Relaxed crystal structures

FeCo (P4/mmm), relaxed in OFR2:
{"group": "P4/mmm", "cell": {"a": 2.43, "c": 11.192}, "sites": [["Fe", "1a", 0, 0, 0], ["Fe", "2h", 0.5, 0.5, 0.1756], ["Co", "2g", 0, 0, 0.3446], ["Co", "1d", 0.5, 0.5, 0.5]]}
